Relaxed structures from a DFT study of an O vacancy holding one H in amorphous Ga-Zn oxide (Ga:Zn = 5:1)

They can include metastable forms and reference structures, such as a clean host or a free molecule. Learned potentials proposed many of the starting structures, and made any amorphous part.

A periodic cell (Ga60HO101Zn12, charge -1), relaxed in r2SCAN:
174
Lattice="12.7669 0 0 0 12.7669 0 0 0 12.7669" pbc="T T T"
Ga 3.642 7.04 0.1
O 12.196 12.122 0.094
O 10.906 3.897 0.194
O 0.892 5.086 0.208
O 12.016 9.062 0.22
O 7.552 0.515 0.341
O 0.556 2.15 0.323
Ga 5.973 9.765 0.317
Ga 1.201 8.905 0.518
Ga 11.767 1.081 0.566
Ga 1.239 11.741 0.645
O 2.677 0.196 0.726
Ga 7.103 2.281 0.657
Zn 10.959 10.701 0.663
O 4.721 8.515 0.913
O 5.856 3.928 1.063
O 10.36 6.55 1.1
O 7.643 9.749 1.151
O 2.846 3.015 1.258
Zn 4.45 12.502 1.285
O 7.997 5.951 1.376
Zn 8.319 11.821 1.395
O 3.054 6.065 1.595
Ga 1.746 1.539 1.699
Ga 11.443 7.937 1.72
O 0.535 7.585 1.825
O 1.637 10.257 1.829
Ga 1.126 5.843 1.942
Ga 4.501 3.011 1.968
Ga 11.155 3.628 2.008
O 0.605 0.087 2.181
O 5.195 1.342 2.189
O 11.081 1.794 2.192
O 10.207 9.369 2.195
Ga 6.622 5.215 2.293
O 7.854 2.237 2.421
O 12.707 4.334 2.621
O 10.06 11.977 2.618
Ga 9.548 6.13 2.711
Ga 4.9 8.196 2.728
Ga 8.168 8.894 2.72
O 5.344 6.423 2.88
O 4.388 11.305 2.937
O 9.798 4.329 3.043
O 7.174 12.114 3.027
Ga 6.699 1.081 3.284
Ga 2.776 10.443 3.257
Ga 3.67 5.629 3.363
O 11.217 7.014 3.397
O 6.323 9.138 3.358
Ga 10.427 0.733 3.605
O 1.553 2.069 3.617
O 4.295 3.874 3.593
O 1.775 5.478 3.702
O 8.46 7.279 3.65
O 3.407 8.735 3.695
Ga 6.007 10.905 3.737
Ga 10.309 10.525 3.776
Ga 0.903 0.326 3.945
O 6.975 4.313 3.878
Ga 8.554 3.267 3.969
Ga 0.767 3.726 4.213
O 8.72 9.674 4.416
O 1.941 11.671 4.518
O 11.987 0.416 4.648
O 9.17 1.569 4.665
O 11.812 9.832 4.654
Ga 11.908 7.963 4.753
O 6.251 1.782 4.941
Ga 5.511 3.589 5.001
O 11.965 3.128 5.231
O 3.75 6.263 5.163
Ga 8.833 8.006 5.42
O 6.58 11.087 5.492
O 10.071 11.575 5.453
Ga 1.94 6.12 5.584
O 0.647 7.44 5.609
Zn 3.814 8.361 5.618
O 9.007 3.968 5.71
O 1.576 4.313 5.878
O 10.572 7.607 6.017
O 3.779 10.308 6.057
Ga 8.417 11.004 6.103
Ga 12.159 1.439 6.214
O 4.147 2.556 6.24
Ga 11.709 10.945 6.305
Ga 2.223 11.205 6.318
Ga 10.665 3.764 6.368
O 6.002 4.5 6.529
O 7.809 6.996 6.495
O 5.39 8.042 6.624
Ga 5.561 1.443 6.699
Zn 8.619 1.416 6.677
O 1.186 1.647 6.743
Zn 7.872 5.132 6.707
O 0.762 10.15 6.692
Zn 5.054 6.138 6.757
Ga 5.338 10.846 6.809
Ga 2.466 2.99 6.852
O 2.628 7.587 7.13
O 8.491 9.373 7.055
O 12.241 12.547 7.21
O 10.622 2.022 7.287
Ga 0.996 8.447 7.343
O 8.205 12.348 7.406
O 5.095 12.593 7.405
O 11.017 5.026 7.633
Ga 11.007 6.866 7.643
Ga 6.9 8.326 7.588
O 6.989 2.062 7.654
O 2.509 12.322 7.719
O 11.037 10.214 7.875
Ga 0.951 0.328 8.302
O 12.628 7.357 8.277
O 6.106 10.064 8.26
O 2.479 3.766 8.503
Zn 6.54 3.674 8.625
O 4.486 6.028 8.624
O 8.083 4.824 8.651
Ga 9.61 9.345 8.731
Ga 3.307 7.499 8.911
O 9.779 7.453 8.9
Ga 4.023 12.508 8.958
Ga 11.037 1.538 9.13
Ga 7.579 11.924 9.088
O 7.077 7.522 9.229
O 0.107 1.682 9.281
O 1.726 8.851 9.273
Ga 11.654 11.144 9.41
Zn 10.769 4.539 9.475
O 3.503 1.294 9.622
Ga 3.502 4.843 9.648
O 0.636 11.623 9.568
Zn 1.022 3.351 9.655
Ga 8.427 6.269 9.719
O 8.432 10.389 9.685
O 10.61 12.638 9.796
O 10.05 2.811 9.943
O 2.204 6.277 9.863
O 3.58 10.953 9.857
O 4.484 8.406 9.995
Ga 5.273 10.096 9.983
O 5.849 11.972 9.988
O 5.223 3.83 10.127
Ga 0.708 7.391 10.145
Ga 1.876 10.417 10.28
O 12.49 4.51 10.423
O 10.898 9.784 10.353
O 7.962 0.34 10.499
Ga 5.928 7.415 10.726
Ga 4.28 2.342 10.835
O 9.707 5.287 11.035
O 2.776 3.528 11.126
Ga 11.454 8.276 11.286
O 7.39 6.283 11.391
O 6.44 9.246 11.361
Ga 9.53 12.761 11.372
Zn 8.598 9.673 11.525
Ga 6.399 0.057 11.67
Ga 9.628 3.201 11.716
O 4.828 6.21 11.745
O 9.579 8.026 11.75
Zn 6.258 4.664 11.798
O 5.426 1.629 12.058
Ga 12.004 5.132 12.08
O 1.53 10.442 12.065
O 7.862 3.382 12.17
H 11.722 6.619 12.181
O 2.17 7.823 12.206
O 10.277 1.42 12.258
Ga 8.997 6.408 12.515
O 9.367 11.276 12.458
Ga 1.749 3.547 12.625
O 5.48 11.494 12.761

A periodic cell (Ga60HO101Zn12, charge -1), relaxed in HSE06:
174
Lattice="12.7669 0 0 0 12.7669 0 0 0 12.7669" pbc="T T T"
O 5.495 11.498 0.001
Ga 3.659 7.059 0.116
O 12.202 12.128 0.113
O 10.912 3.899 0.195
O 0.905 5.066 0.224
O 12.016 9.058 0.221
O 7.555 0.522 0.333
O 0.563 2.144 0.329
Ga 5.983 9.769 0.317
Ga 1.199 8.905 0.519
Ga 11.769 1.087 0.561
O 2.675 0.188 0.734
Ga 7.115 2.285 0.655
Zn 10.963 10.703 0.666
Ga 1.242 11.737 0.65
O 4.738 8.527 0.928
O 5.862 3.928 1.065
O 10.349 6.567 1.103
O 7.649 9.753 1.154
O 2.855 2.998 1.258
Zn 4.451 12.499 1.291
O 7.998 5.944 1.372
Zn 8.316 11.829 1.397
O 3.063 6.077 1.599
Ga 1.747 1.528 1.703
Ga 11.441 7.941 1.723
O 0.529 7.58 1.819
O 1.647 10.253 1.829
Ga 1.134 5.847 1.937
Ga 4.509 3.013 1.965
Ga 11.154 3.628 2.008
O 0.617 0.079 2.19
O 5.2 1.348 2.182
O 11.082 1.795 2.186
O 10.217 9.379 2.203
Ga 6.625 5.216 2.293
O 7.85 2.241 2.42
O 12.698 4.333 2.63
O 10.052 11.98 2.637
Ga 9.546 6.133 2.704
Ga 4.914 8.201 2.739
Ga 8.178 8.905 2.723
O 5.349 6.426 2.881
O 4.388 11.311 2.949
O 9.797 4.333 3.035
O 7.163 12.125 3.027
Ga 6.695 1.09 3.279
Ga 2.781 10.444 3.258
Ga 3.675 5.633 3.358
O 11.214 7.026 3.399
O 6.333 9.153 3.35
Ga 10.427 0.739 3.602
O 1.547 2.059 3.616
O 4.308 3.884 3.582
O 8.467 7.288 3.64
O 1.779 5.465 3.684
O 3.425 8.747 3.699
Ga 6.01 10.912 3.738
Ga 10.31 10.527 3.787
Ga 0.899 0.318 3.949
O 6.98 4.308 3.87
Ga 8.561 3.273 3.967
Ga 0.755 3.708 4.207
O 8.727 9.668 4.42
O 1.937 11.665 4.522
O 11.984 0.428 4.644
O 9.17 1.576 4.659
O 11.806 9.829 4.666
Ga 11.909 7.963 4.758
O 6.232 1.781 4.933
Ga 5.515 3.588 4.992
O 11.963 3.128 5.246
O 3.724 6.27 5.156
Ga 8.839 8.001 5.413
Ga 1.92 6.106 5.541
O 6.585 11.09 5.491
O 10.069 11.562 5.465
O 0.65 7.433 5.609
Zn 3.812 8.372 5.632
O 9.015 3.972 5.707
O 1.571 4.306 5.856
O 10.576 7.608 6.018
O 3.783 10.32 6.062
Ga 8.416 10.999 6.113
Ga 12.155 1.437 6.215
O 4.137 2.561 6.237
Ga 11.704 10.935 6.315
Ga 2.22 11.197 6.319
Ga 10.663 3.761 6.378
O 5.992 4.508 6.508
O 7.836 6.996 6.5
O 5.422 8.03 6.576
Ga 5.542 1.447 6.692
Zn 8.61 1.413 6.679
O 1.18 1.642 6.74
Zn 7.862 5.129 6.7
Zn 5.03 6.139 6.746
O 0.762 10.142 6.694
Ga 2.453 2.986 6.841
Ga 5.343 10.858 6.805
O 2.64 7.622 7.145
O 8.487 9.372 7.059
O 12.239 12.541 7.199
O 10.622 2.019 7.292
Ga 1.002 8.445 7.348
O 8.191 12.343 7.412
O 5.081 12.598 7.401
O 6.971 2.067 7.637
O 11.01 5.027 7.637
Ga 11.002 6.865 7.641
Ga 6.899 8.318 7.579
O 2.497 12.314 7.72
O 11.029 10.219 7.885
O 6.089 10.052 8.249
Ga 0.938 0.312 8.296
O 12.624 7.359 8.27
O 2.463 3.756 8.492
Zn 6.534 3.673 8.627
O 8.067 4.828 8.649
O 4.462 6.026 8.608
Ga 9.605 9.34 8.726
Ga 3.3 7.5 8.921
O 9.776 7.452 8.895
Ga 4.013 12.502 8.954
Ga 11.035 1.535 9.133
Ga 7.579 11.916 9.095
O 7.07 7.52 9.223
O 0.102 1.665 9.274
O 1.712 8.848 9.291
Ga 11.642 11.143 9.42
Zn 10.79 4.543 9.487
O 3.516 1.287 9.622
Ga 3.485 4.835 9.617
O 0.625 11.612 9.565
Zn 1.03 3.32 9.673
Ga 8.421 6.269 9.71
O 8.429 10.381 9.68
O 10.609 12.641 9.805
O 10.065 2.815 9.948
O 2.202 6.275 9.866
O 3.576 10.952 9.859
O 4.489 8.403 9.986
Ga 5.27 10.093 9.973
O 5.851 11.961 9.985
O 5.202 3.839 10.124
Ga 0.697 7.381 10.132
Ga 1.872 10.418 10.285
O 12.505 4.504 10.434
O 10.893 9.779 10.352
O 7.959 0.328 10.502
Ga 5.937 7.428 10.73
Ga 4.278 2.345 10.828
O 9.708 5.288 11.034
O 2.759 3.507 11.12
Ga 11.448 8.277 11.289
Ga 9.524 0.004 11.379
O 7.402 6.289 11.381
O 6.431 9.251 11.361
Zn 8.616 9.678 11.52
Ga 6.395 0.06 11.668
Ga 9.634 3.212 11.714
O 9.585 8.023 11.75
Zn 6.259 4.678 11.803
O 4.853 6.24 11.768
O 5.431 1.634 12.039
Ga 12.025 5.123 12.087
O 1.521 10.445 12.066
O 7.87 3.384 12.171
H 11.733 6.606 12.225
O 2.187 7.832 12.227
O 10.282 1.426 12.253
Ga 9.002 6.407 12.509
O 9.374 11.284 12.459
Ga 1.762 3.533 12.635

A periodic cell (Ga60HO101Zn12, charge +1), relaxed in r2SCAN:
174
Lattice="12.7669 0 0 0 12.7669 0 0 0 12.7669" pbc="T T T"
O 5.455 11.504 0.005
O 12.261 12.094 0.086
O 0.709 5.223 0.191
Ga 3.709 7.022 0.165
O 7.562 0.501 0.334
O 10.876 3.744 0.27
O 12.067 9.128 0.265
Ga 5.916 9.775 0.323
O 0.535 2.2 0.359
Ga 11.819 1.028 0.633
Ga 1.252 8.986 0.618
Ga 1.302 11.784 0.649
O 2.711 0.266 0.733
Ga 7.068 2.265 0.667
Zn 10.983 10.761 0.76
O 10.681 6.425 0.912
O 4.651 8.547 0.944
O 5.896 3.999 1.05
O 7.623 9.724 1.09
O 2.812 3.123 1.239
O 8.137 5.966 1.311
Zn 4.472 12.55 1.31
Zn 8.321 11.822 1.386
O 3.022 6.04 1.583
Ga 1.771 1.606 1.699
Ga 11.508 7.953 1.717
Ga 4.494 3.095 1.918
O 0.601 7.657 1.885
O 1.684 10.327 1.875
Ga 1.084 5.866 1.963
O 5.248 1.432 2.12
Ga 11.184 3.529 2.071
O 0.618 0.134 2.159
O 10.186 9.29 2.182
O 11.084 1.71 2.252
Ga 6.7 5.272 2.278
O 7.882 2.244 2.413
O 12.736 4.291 2.625
Ga 9.674 6.099 2.6
O 10.094 11.9 2.594
Ga 8.171 8.863 2.653
O 5.346 6.439 2.839
Ga 4.892 8.22 2.768
O 9.838 4.321 3.043
O 4.412 11.357 2.968
O 7.194 12.135 3.021
Ga 6.711 1.105 3.275
O 11.267 6.98 3.347
O 6.342 9.157 3.314
Ga 2.813 10.49 3.314
Ga 3.658 5.654 3.368
O 8.483 7.212 3.533
O 1.573 2.064 3.63
O 4.283 3.905 3.574
Ga 10.403 0.644 3.654
O 1.749 5.522 3.702
O 3.403 8.762 3.722
Ga 6.037 10.921 3.734
Ga 10.287 10.449 3.772
Ga 0.897 0.33 3.933
O 7 4.338 3.854
Ga 8.573 3.265 3.957
Ga 0.752 3.682 4.23
O 8.692 9.61 4.389
O 1.918 11.677 4.544
O 11.993 0.359 4.676
O 9.155 1.544 4.676
O 11.796 9.78 4.667
Ga 11.898 7.915 4.769
O 6.228 1.796 4.923
Ga 5.5 3.593 4.963
O 11.941 3.095 5.238
O 3.679 6.301 5.182
Ga 8.751 7.92 5.306
O 10.037 11.564 5.39
Ga 1.874 6.086 5.545
O 6.577 11.095 5.495
O 9.024 3.965 5.701
Zn 3.753 8.384 5.663
O 0.545 7.346 5.777
O 1.557 4.286 5.866
O 10.48 7.522 5.913
O 3.758 10.328 6.075
Ga 8.404 10.999 6.103
Ga 12.142 1.417 6.231
O 4.12 2.555 6.233
Ga 11.691 10.965 6.271
Ga 2.196 11.217 6.345
Ga 10.661 3.737 6.399
O 5.956 4.499 6.497
O 7.841 6.962 6.522
O 5.414 8 6.473
Zn 7.807 5.077 6.637
Zn 8.609 1.391 6.68
Ga 5.539 1.462 6.687
O 0.741 10.145 6.745
O 1.152 1.645 6.77
Zn 4.995 6.128 6.755
Ga 5.318 10.893 6.805
Ga 2.444 2.969 6.859
O 8.433 9.371 7.05
O 2.6 7.673 7.249
O 12.218 12.53 7.237
O 10.606 2.011 7.325
Ga 0.968 8.464 7.445
O 8.207 12.321 7.428
O 5.093 12.62 7.434
Ga 10.774 6.805 7.548
Ga 6.84 8.349 7.509
O 6.985 2.061 7.633
O 11.049 5.014 7.669
O 2.497 12.357 7.72
O 10.912 10.283 7.809
O 6.056 10.04 8.243
Ga 0.935 0.329 8.326
O 12.257 7.684 8.28
O 2.441 3.738 8.516
O 8.1 4.774 8.62
O 4.431 6.014 8.616
Zn 6.548 3.616 8.664
Ga 9.54 9.347 8.669
O 9.651 7.441 8.868
Ga 3.254 7.46 8.998
H 11.936 8.328 8.96
Ga 3.991 12.516 8.967
Ga 7.579 11.893 9.108
Ga 11.018 1.512 9.167
O 6.916 7.532 9.159
O 0.085 1.654 9.322
Ga 11.65 11.111 9.341
Zn 10.82 4.518 9.535
Ga 8.266 6.324 9.515
O 1.57 8.708 9.51
Ga 3.516 4.765 9.633
O 0.628 11.582 9.562
O 3.468 1.265 9.709
Zn 1.014 3.309 9.715
O 8.495 10.383 9.753
O 3.537 10.909 9.778
O 10.614 12.582 9.806
O 10.067 2.803 10.024
O 2.27 6.19 10.023
Ga 5.226 10.079 9.963
O 5.844 11.931 10.008
O 5.213 3.809 10.149
O 4.414 8.393 10.075
O 11.167 9.496 10.112
Ga 1.85 10.391 10.302
O 7.972 0.313 10.508
O 12.519 4.472 10.54
Ga 5.91 7.428 10.742
Ga 0.999 7.25 10.836
Ga 4.237 2.331 10.909
O 2.75 3.539 11.174
O 10.098 5.43 11.191
O 7.505 6.233 11.261
Ga 11.428 8.252 11.436
O 6.416 9.228 11.37
Ga 9.535 12.667 11.367
Zn 8.492 9.657 11.621
Ga 6.398 0.047 11.674
Ga 9.651 2.971 11.827
Zn 6.312 4.635 11.789
O 4.951 6.242 11.845
O 9.596 8.1 11.88
O 5.458 1.645 12.071
Ga 11.759 5.115 12.133
O 1.639 10.433 12.114
O 7.901 3.356 12.182
O 10.303 1.271 12.311
O 2.157 7.784 12.284
Ga 9.04 6.407 12.442
O 9.406 11.21 12.47
Ga 1.632 3.654 12.625

A periodic cell (Ga60HO101Zn12, charge +1), relaxed in HSE06:
174
Lattice="12.7669 0 0 0 12.7669 0 0 0 12.7669" pbc="T T T"
O 5.468 11.507 0.01
O 12.261 12.093 0.102
O 0.715 5.202 0.195
Ga 3.724 7.038 0.173
O 7.563 0.506 0.329
O 10.882 3.746 0.265
O 12.065 9.121 0.274
Ga 5.928 9.779 0.325
O 0.541 2.192 0.362
Ga 11.825 1.027 0.635
Ga 1.245 8.984 0.621
Ga 7.074 2.266 0.663
Ga 1.299 11.778 0.657
O 2.705 0.254 0.75
Zn 10.981 10.757 0.766
O 10.666 6.438 0.935
O 5.898 3.998 1.046
O 4.669 8.554 0.954
O 7.628 9.73 1.098
O 2.816 3.108 1.237
O 8.131 5.964 1.305
Zn 4.473 12.544 1.315
Zn 8.316 11.83 1.392
O 3.03 6.046 1.579
Ga 1.77 1.597 1.702
Ga 11.504 7.954 1.73
Ga 4.498 3.097 1.91
O 0.595 7.648 1.878
O 1.69 10.32 1.876
Ga 1.092 5.867 1.951
O 5.25 1.439 2.109
Ga 11.181 3.533 2.065
O 0.615 0.13 2.161
O 11.081 1.715 2.244
O 10.194 9.301 2.198
Ga 6.698 5.272 2.271
O 7.874 2.247 2.41
O 12.728 4.287 2.631
Ga 9.673 6.102 2.596
O 10.084 11.904 2.617
Ga 8.181 8.875 2.658
O 5.347 6.443 2.838
Ga 4.907 8.225 2.776
O 9.835 4.324 3.031
O 4.412 11.36 2.978
O 7.179 12.146 3.021
Ga 6.703 1.114 3.268
O 6.351 9.17 3.309
Ga 2.818 10.489 3.315
Ga 3.662 5.659 3.361
O 11.265 6.994 3.362
O 8.491 7.219 3.524
Ga 10.402 0.658 3.647
O 1.564 2.05 3.627
O 4.293 3.915 3.559
O 1.754 5.51 3.676
O 3.42 8.771 3.723
Ga 6.038 10.926 3.738
O 7.003 4.334 3.841
Ga 10.286 10.455 3.791
Ga 0.886 0.318 3.931
Ga 8.577 3.27 3.952
Ga 0.735 3.657 4.222
O 8.699 9.601 4.399
O 1.91 11.67 4.542
O 11.984 0.375 4.67
O 9.152 1.551 4.67
O 11.79 9.78 4.685
Ga 11.9 7.919 4.783
O 6.207 1.795 4.912
Ga 5.503 3.592 4.946
O 3.648 6.306 5.175
O 11.935 3.094 5.252
Ga 8.759 7.91 5.297
O 10.033 11.549 5.412
Ga 1.849 6.068 5.497
O 6.581 11.097 5.496
O 9.03 3.972 5.693
Zn 3.755 8.394 5.675
O 1.548 4.276 5.839
O 0.557 7.344 5.779
O 10.484 7.526 5.923
O 3.762 10.345 6.065
Ga 8.4 10.994 6.119
Ga 12.137 1.415 6.232
O 4.108 2.559 6.227
Ga 11.682 10.952 6.29
Ga 2.192 11.208 6.34
Ga 10.654 3.734 6.407
O 5.437 7.986 6.43
O 5.947 4.508 6.467
O 7.859 6.966 6.524
Zn 7.795 5.078 6.623
Zn 8.6 1.386 6.681
Ga 5.52 1.468 6.677
Zn 4.971 6.126 6.737
O 0.739 10.14 6.75
O 1.145 1.641 6.771
Ga 2.432 2.966 6.847
Ga 5.318 10.908 6.8
O 8.423 9.375 7.064
O 12.215 12.525 7.223
O 10.605 2.009 7.331
O 2.62 7.731 7.272
O 8.194 12.318 7.437
O 5.076 12.627 7.428
Ga 6.832 8.346 7.497
Ga 0.974 8.465 7.455
O 6.967 2.067 7.614
Ga 10.774 6.806 7.554
O 11.037 5.016 7.671
O 2.481 12.344 7.72
O 10.909 10.285 7.831
O 6.026 10.026 8.229
Ga 0.917 0.308 8.317
O 12.256 7.691 8.279
O 2.437 3.736 8.502
O 8.083 4.782 8.61
O 4.415 6.015 8.598
Zn 6.55 3.611 8.667
Ga 9.533 9.343 8.668
O 9.645 7.441 8.865
Ga 3.264 7.466 9.005
H 11.936 8.327 8.962
Ga 3.976 12.513 8.957
Ga 7.59 11.892 9.121
Ga 11.018 1.506 9.171
O 6.902 7.534 9.151
O 0.081 1.634 9.315
Ga 11.641 11.1 9.368
Zn 10.839 4.516 9.543
Ga 8.249 6.332 9.495
O 1.565 8.711 9.533
Ga 3.509 4.765 9.611
O 0.619 11.57 9.56
O 3.486 1.263 9.706
Zn 1.033 3.271 9.721
O 8.497 10.378 9.754
O 3.537 10.919 9.792
O 10.616 12.58 9.819
O 10.078 2.802 10.031
O 2.285 6.197 10.031
Ga 5.226 10.082 9.955
O 5.858 11.919 10.006
O 5.201 3.819 10.145
O 4.42 8.398 10.08
O 11.17 9.48 10.119
Ga 1.85 10.395 10.311
O 7.976 0.309 10.514
O 12.537 4.445 10.538
Ga 5.921 7.445 10.749
Ga 1.02 7.263 10.842
Ga 4.242 2.336 10.9
O 2.74 3.521 11.168
O 10.134 5.448 11.2
O 7.524 6.235 11.247
Ga 11.427 8.244 11.447
O 6.418 9.233 11.373
Ga 9.534 12.671 11.377
Zn 8.503 9.658 11.624
Ga 6.396 0.049 11.673
Ga 9.658 2.966 11.83
Zn 6.32 4.649 11.793
O 4.975 6.269 11.861
O 9.601 8.099 11.89
O 5.466 1.65 12.053
Ga 11.783 5.094 12.117
O 1.628 10.434 12.119
O 7.913 3.355 12.185
O 10.312 1.272 12.312
O 2.167 7.79 12.298
Ga 9.052 6.405 12.442
O 9.409 11.216 12.474
Ga 1.642 3.639 12.628

A periodic cell (Ga60HO101Zn12, charge +1), relaxed in r2SCAN:
174
Lattice="12.7669 0 0 0 12.7669 0 0 0 12.7669" pbc="T T T"
O 0.667 5.2 0.142
Ga 3.684 7.044 0.14
O 12.254 12.049 0.085
O 10.908 3.721 0.225
O 12.064 9.083 0.235
O 0.545 2.174 0.348
Ga 5.939 9.786 0.329
O 7.536 0.53 0.362
Ga 1.233 8.97 0.612
Ga 11.841 0.972 0.695
Ga 7.046 2.289 0.678
Zn 10.968 10.698 0.71
Ga 1.292 11.762 0.669
O 2.709 0.238 0.781
O 10.671 6.391 0.897
O 4.657 8.554 0.934
O 5.894 4.007 1.052
O 7.615 9.733 1.145
O 2.813 3.124 1.246
O 8.125 5.992 1.321
Zn 4.488 12.535 1.311
Zn 8.319 11.83 1.39
O 3.011 6.024 1.544
Ga 1.778 1.598 1.7
Ga 11.498 7.933 1.694
Ga 4.495 3.1 1.928
Ga 1.077 5.854 1.926
O 0.59 7.635 1.879
O 1.648 10.308 1.892
Ga 11.179 3.539 2.044
O 0.567 0.148 2.142
O 5.244 1.437 2.115
O 10.2 9.288 2.174
O 11.066 1.726 2.26
Ga 6.697 5.282 2.287
O 7.863 2.273 2.426
O 12.742 4.277 2.594
Ga 9.663 6.108 2.615
O 10.082 11.91 2.609
Ga 8.163 8.855 2.697
O 5.335 6.446 2.82
Ga 4.893 8.232 2.762
O 9.833 4.321 3.03
O 4.409 11.335 2.954
O 7.178 12.146 3.017
Ga 6.705 1.114 3.278
Ga 3.658 5.659 3.342
O 11.254 6.973 3.343
Ga 2.806 10.472 3.312
O 6.335 9.148 3.358
O 1.581 2.045 3.622
O 4.302 3.917 3.58
O 8.502 7.213 3.59
Ga 10.396 0.651 3.66
O 1.76 5.488 3.662
O 3.387 8.739 3.704
Ga 6.035 10.921 3.737
Ga 10.305 10.452 3.767
Ga 0.881 0.315 3.918
O 7.01 4.375 3.884
Ga 8.573 3.268 3.958
Ga 0.761 3.673 4.202
O 8.719 9.614 4.405
O 1.89 11.662 4.529
O 11.989 0.392 4.669
O 9.142 1.542 4.675
O 11.8 9.77 4.662
Ga 11.903 7.903 4.768
O 6.235 1.826 4.924
Ga 5.511 3.627 4.987
O 11.955 3.107 5.235
O 3.68 6.285 5.172
Ga 8.829 7.945 5.378
O 10.068 11.558 5.415
Ga 1.871 6.078 5.491
O 6.596 11.134 5.49
O 9.028 3.924 5.722
O 0.614 7.38 5.688
Zn 3.737 8.405 5.659
O 1.558 4.282 5.839
O 10.551 7.513 5.997
O 3.783 10.375 5.978
Ga 8.419 11.025 6.103
Ga 12.158 1.421 6.233
O 4.151 2.611 6.249
Ga 11.712 10.922 6.289
Ga 2.186 11.167 6.328
Ga 10.695 3.764 6.397
O 5.449 8.029 6.383
O 5.997 4.54 6.543
Zn 7.863 5.129 6.583
O 7.86 6.993 6.563
Zn 8.618 1.429 6.668
Ga 5.562 1.488 6.684
Zn 5.001 6.181 6.731
O 0.739 10.107 6.75
O 1.164 1.658 6.802
Ga 2.451 2.991 6.848
Ga 5.311 10.936 6.774
O 8.454 9.401 7.051
O 2.637 7.795 7.249
O 12.236 12.519 7.214
O 10.637 2.026 7.34
O 8.218 12.367 7.417
O 5.097 12.656 7.421
Ga 0.912 8.407 7.483
Ga 6.827 8.412 7.475
O 6.996 2.108 7.642
O 10.923 4.991 7.731
Ga 10.981 6.84 7.672
O 2.512 12.315 7.701
O 11.003 10.214 7.851
O 5.996 10.053 8.211
Ga 0.946 0.277 8.3
O 12.525 7.364 8.393
O 2.452 3.776 8.5
Zn 6.47 3.72 8.556
O 4.44 6.074 8.595
O 8.136 4.832 8.681
Ga 9.576 9.38 8.699
O 9.696 7.491 8.887
Ga 3.265 7.533 8.983
Ga 4.001 12.546 8.951
O 6.864 7.597 9.136
Ga 7.603 11.96 9.104
Ga 11.054 1.505 9.161
O 0.115 1.573 9.36
Zn 10.031 4.445 9.374
Ga 11.685 11.09 9.382
Ga 8.244 6.478 9.483
O 1.636 8.783 9.536
Ga 3.505 4.836 9.598
O 0.654 11.58 9.573
O 3.45 1.31 9.664
O 8.421 10.394 9.704
Zn 1.202 3.058 9.762
O 3.575 10.977 9.832
O 10.63 12.578 9.781
H 0.035 5.134 9.858
O 2.25 6.234 9.988
Ga 5.256 10.119 9.966
O 5.868 11.981 9.984
O 10.059 2.707 10.093
O 5.191 3.861 10.116
O 4.411 8.442 10.102
O 10.952 9.707 10.315
Ga 1.9 10.438 10.336
O 12.577 4.394 10.444
O 8.008 0.331 10.535
Ga 0.974 7.39 10.712
Ga 5.894 7.464 10.754
Ga 4.253 2.361 10.867
O 10.098 5.422 11.148
O 2.71 3.51 11.162
O 7.499 6.261 11.233
Ga 11.406 8.271 11.343
O 6.438 9.248 11.373
Ga 9.582 12.629 11.352
Zn 8.529 9.664 11.562
Ga 6.417 0.068 11.675
Zn 6.315 4.661 11.773
O 4.939 6.254 11.831
Ga 9.646 2.874 11.895
O 9.583 8.078 11.867
O 5.459 1.673 12.035
Ga 11.72 5.126 12.079
O 1.662 10.438 12.137
O 7.916 3.373 12.204
O 2.124 7.782 12.26
O 10.315 1.204 12.37
Ga 9.034 6.397 12.434
O 9.369 11.206 12.483
Ga 1.63 3.647 12.647
O 5.468 11.513 12.754
